Relaxed surfaces of ScAlGa2 (P-3m1)

Miller indices refer to the conventional cell with roughly a = 5.8 Å, c = 7.0 Å. A slab's termination, or an adsorbate's site, needn't be the most stable one. Unless it was free, the lattice is the bulk crystal's, which may come from another functional.

A (0001) slab (6 Al, 12 Ga and 6 Sc atoms), relaxed in RPBE:
24
Lattice="5.8726 0 0 -2.9363 5.0858 0 0 0 26.9628" pbc="T T F"
Ga 0 1.725 7.318
Ga -1.443 4.223 7.318
Ga 1.443 4.223 7.318
Sc 2.936 1.695 7.511
Al -1.436 2.562 9.826
Al 1.436 2.562 9.826
Al 0 5.048 9.826
Sc 0 0 9.958
Ga 1.485 0.857 12.247
Ga 4.388 0.857 12.247
Ga 2.936 3.371 12.247
Sc 0 3.391 12.311
Ga 0 1.715 14.716
Sc 2.936 1.695 14.652
Ga -1.451 4.229 14.716
Ga 1.451 4.229 14.716
Sc 0 0 17.005
Al 2.936 0.038 17.136
Al 1.501 2.524 17.136
Al 4.372 2.524 17.136
Sc 0 3.391 19.451
Ga 1.494 0.862 19.645
Ga 4.379 0.862 19.645
Ga 2.936 3.361 19.645

A (0001) slab with H added as an adsorbate (18 Al, 36 Ga, 1 H and 18 Sc atoms), relaxed in RPBE with the first 36 atoms held:
73
Lattice="0 10.1717 0 -8.8089 5.0858 0 0 0 26.9628" pbc="T T F"
Ga 0 1.725 6.068
Ga -7.315 4.223 6.068
Ga -4.43 4.223 6.068
Ga -1.443 4.223 6.068
Ga -2.936 6.811 6.068
Ga -7.366 9.309 6.068
Ga -4.379 9.309 6.068
Ga -1.494 9.309 6.068
Ga -5.873 11.897 6.068
Sc -2.936 1.695 6.261
Sc -5.873 6.781 6.261
Sc 0 6.781 6.261
Al -4.437 2.562 8.576
Al -1.436 2.562 8.576
Al -5.873 5.048 8.576
Al 0 5.048 8.576
Al -7.373 7.648 8.576
Al -4.372 7.648 8.576
Al -1.501 7.648 8.576
Al -2.936 10.134 8.576
Al -7.308 12.733 8.576
Sc 0 0 8.708
Sc -2.936 5.086 8.708
Sc -5.873 10.172 8.708
Ga -1.485 0.857 10.997
Ga -2.936 3.371 10.997
Ga -7.324 5.943 10.997
Ga -4.421 5.943 10.997
Ga -1.451 5.943 10.997
Ga -5.873 8.457 10.997
Ga 0 8.457 10.997
Ga -7.357 11.029 10.997
Ga -4.388 11.029 10.997
Sc -5.873 3.391 11.061
Sc 0 3.391 11.061
Sc -2.936 8.476 11.061
Sc -2.938 1.698 13.406
Sc -5.869 6.783 13.409
Sc -8.807 11.864 13.406
Ga -0.002 1.716 13.466
Ga -4.413 4.231 13.458
Ga -1.448 4.23 13.465
Ga -2.932 6.8 13.462
Ga -7.352 9.32 13.458
Ga -4.386 9.318 13.462
Ga -1.478 9.318 13.466
Ga -5.87 11.888 13.465
Ga -7.324 14.398 13.466
Sc -8.801 5.09 15.765
Sc -2.932 5.093 15.759
Sc -5.864 10.172 15.759
Al -4.373 2.529 15.886
Al -1.506 2.52 15.879
Al -5.877 5.104 15.856
Al -7.327 7.616 15.856
Al -4.441 7.608 15.857
Al -1.438 7.618 15.879
Al -8.805 10.206 15.886
Al -2.931 10.204 15.879
Al -7.379 12.693 15.879
Sc -0.013 3.377 18.197
Sc -2.985 8.448 18.2
Sc -5.891 13.557 18.197
Ga -2.915 3.309 18.431
Ga -4.379 5.787 18.37
Ga -1.432 5.94 18.381
Ga -7.295 5.96 18.377
Ga -0.028 8.458 18.415
Ga -5.987 8.572 18.37
Ga -4.381 11.048 18.381
Ga -1.498 11.004 18.415
Ga -7.4 11.078 18.431
H -4.583 7.526 19.131

A (0001) slab with H added as an adsorbate (18 Al, 36 Ga, 1 H and 18 Sc atoms), relaxed in RPBE with the first 36 atoms held:
73
Lattice="0 10.1717 0 -8.8089 5.0858 0 0 0 26.9628" pbc="T T F"
Ga 0 1.725 6.068
Ga -7.315 4.223 6.068
Ga -4.43 4.223 6.068
Ga -1.443 4.223 6.068
Ga -2.936 6.811 6.068
Ga -7.366 9.309 6.068
Ga -4.379 9.309 6.068
Ga -1.494 9.309 6.068
Ga -5.873 11.897 6.068
Sc -2.936 1.695 6.261
Sc -5.873 6.781 6.261
Sc 0 6.781 6.261
Al -4.437 2.562 8.576
Al -1.436 2.562 8.576
Al -5.873 5.048 8.576
Al 0 5.048 8.576
Al -7.373 7.648 8.576
Al -4.372 7.648 8.576
Al -1.501 7.648 8.576
Al -2.936 10.134 8.576
Al -7.308 12.733 8.576
Sc 0 0 8.708
Sc -2.936 5.086 8.708
Sc -5.873 10.172 8.708
Ga -1.485 0.857 10.997
Ga -2.936 3.371 10.997
Ga -7.324 5.943 10.997
Ga -4.421 5.943 10.997
Ga -1.451 5.943 10.997
Ga -5.873 8.457 10.997
Ga 0 8.457 10.997
Ga -7.357 11.029 10.997
Ga -4.388 11.029 10.997
Sc -5.873 3.391 11.061
Sc 0 3.391 11.061
Sc -2.936 8.476 11.061
Sc -5.877 6.775 13.416
Sc 0 6.781 13.419
Sc -2.944 11.866 13.416
Ga -0.001 1.709 13.452
Ga -4.424 4.227 13.47
Ga -1.458 4.232 13.451
Ga -2.937 6.792 13.451
Ga -7.363 9.312 13.46
Ga -4.392 9.316 13.453
Ga -1.49 9.311 13.459
Ga -5.876 11.88 13.458
Ga -7.329 14.4 13.459
Sc -5.878 10.17 15.739
Sc -0.003 10.166 15.737
Al -1.468 2.526 15.832
Sc -2.934 5.085 15.754
Al -4.42 7.634 15.833
Al -5.875 5.12 15.907
Al 0.001 5.121 15.885
Al -7.31 7.608 15.892
Al -1.44 7.612 15.884
Al -2.939 10.21 15.894
Al -7.358 12.703 15.899
Al -4.373 12.692 15.909
Sc -5.851 3.403 18.245
Sc -0.029 3.385 18.195
Sc -2.956 8.454 18.197
Ga -2.879 3.249 18.337
Ga -4.495 6.053 18.339
Ga -1.474 5.932 18.352
Ga -7.361 5.951 18.416
Ga -0.007 8.428 18.422
Ga -5.925 8.485 18.422
Ga -7.391 11.039 18.425
Ga -4.4 10.991 18.421
Ga -1.486 10.971 18.422
H -4.266 4.326 19.167

A (0001) slab with CO added as an adsorbate (18 Al, 1 C, 36 Ga, 1 O and 18 Sc atoms), relaxed in RPBE with the first 36 atoms held:
74
Lattice="0 10.1717 0 -8.8089 5.0858 0 0 0 26.9628" pbc="T T F"
Ga 0 1.725 6.068
Ga -7.315 4.223 6.068
Ga -4.43 4.223 6.068
Ga -1.443 4.223 6.068
Ga -2.936 6.811 6.068
Ga -7.366 9.309 6.068
Ga -4.379 9.309 6.068
Ga -1.494 9.309 6.068
Ga -5.873 11.897 6.068
Sc -2.936 1.695 6.261
Sc -5.873 6.781 6.261
Sc 0 6.781 6.261
Al -4.437 2.562 8.576
Al -1.436 2.562 8.576
Al -5.873 5.048 8.576
Al 0 5.048 8.576
Al -7.373 7.648 8.576
Al -4.372 7.648 8.576
Al -1.501 7.648 8.576
Al -2.936 10.134 8.576
Al -7.308 12.733 8.576
Sc 0 0 8.708
Sc -2.936 5.086 8.708
Sc -5.873 10.172 8.708
Ga -1.485 0.857 10.997
Ga -2.936 3.371 10.997
Ga -7.324 5.943 10.997
Ga -4.421 5.943 10.997
Ga -1.451 5.943 10.997
Ga -5.873 8.457 10.997
Ga 0 8.457 10.997
Ga -7.357 11.029 10.997
Ga -4.388 11.029 10.997
Sc -5.873 3.391 11.061
Sc 0 3.391 11.061
Sc -2.936 8.476 11.061
Sc -2.936 1.697 13.407
Sc -5.874 6.78 13.407
Sc -8.807 11.866 13.407
Ga -0.002 1.711 13.459
Ga -4.419 4.232 13.459
Ga -1.453 4.232 13.459
Ga -2.936 6.803 13.462
Ga -7.354 9.314 13.459
Ga -4.386 9.313 13.462
Ga -1.486 9.313 13.462
Ga -5.87 11.883 13.459
Ga -7.328 14.4 13.459
Sc -2.936 5.09 15.744
Sc -5.869 10.17 15.744
Sc -0.003 10.17 15.745
Al -4.377 2.531 15.879
Al -1.495 2.531 15.879
Al -5.876 5.115 15.879
Al -7.317 7.611 15.879
Al -4.439 7.609 15.878
Al -1.434 7.609 15.878
Al -8.806 10.201 15.879
Al -2.936 10.211 15.878
Al -7.365 12.697 15.879
Sc -5.873 3.391 18.203
Sc 0 3.391 18.203
Sc -2.936 8.476 18.218
Ga -1.49 0.872 18.378
Ga -2.936 3.361 18.398
Ga -7.315 5.948 18.397
Ga -4.437 5.941 18.378
Ga -1.436 5.941 18.379
Ga -5.882 8.445 18.379
Ga -7.366 11.034 18.398
Ga -4.382 11.044 18.379
Ga -8.799 13.531 18.379
C -2.928 8.476 20.506
O -2.923 8.475 21.659
